Relaxed point defects in IrAl3 (P63/mmc)

Each is one defect in a periodic cell, named by the atoms that it adds and removes. Nearby atoms may have rearranged, and its site needn't be the most stable one. Unless it was free, the lattice is the bulk crystal's, which may come from another functional.

One interstitial H atom (Al24HIr8), relaxed in r2SCAN with the lattice free:
33
Lattice="0 0 -7.7406 -4.2768 -7.4076 0 -4.2768 7.4076 0" pbc="T T T"
Al -4.276 -2.469 -7.166
Al -6.453 1.212 -7.103
Al -2.098 1.212 -7.103
Al -4.276 4.984 -7.103
Ir -4.276 -4.916 -5.834
Ir -6.395 -1.245 -5.834
Ir -2.156 -1.245 -5.834
Al -4.276 0.003 -5.832
Ir -4.276 2.469 -5.783
Al -6.411 3.702 -5.832
Al -2.14 3.702 -5.832
Al -8.553 0 -5.601
Al -4.276 -2.469 -4.534
Al -6.388 1.25 -4.469
Al -2.164 1.25 -4.469
Al -4.276 4.908 -4.469
H -8.553 0 -3.876
Al -4.276 -4.908 -3.283
Al -6.388 -1.25 -3.283
Al -2.164 -1.25 -3.283
Al -4.276 2.469 -3.218
Al -8.553 0 -2.151
Ir -4.276 -2.469 -1.969
Al -6.411 -3.702 -1.92
Al -2.14 -3.702 -1.92
Al -4.276 -0.003 -1.92
Ir -6.395 1.246 -1.918
Ir -2.156 1.246 -1.918
Ir -4.276 4.917 -1.918
Al -4.276 -4.983 -0.649
Al -6.453 -1.212 -0.649
Al -2.098 -1.212 -0.649
Al -4.276 2.469 -0.586
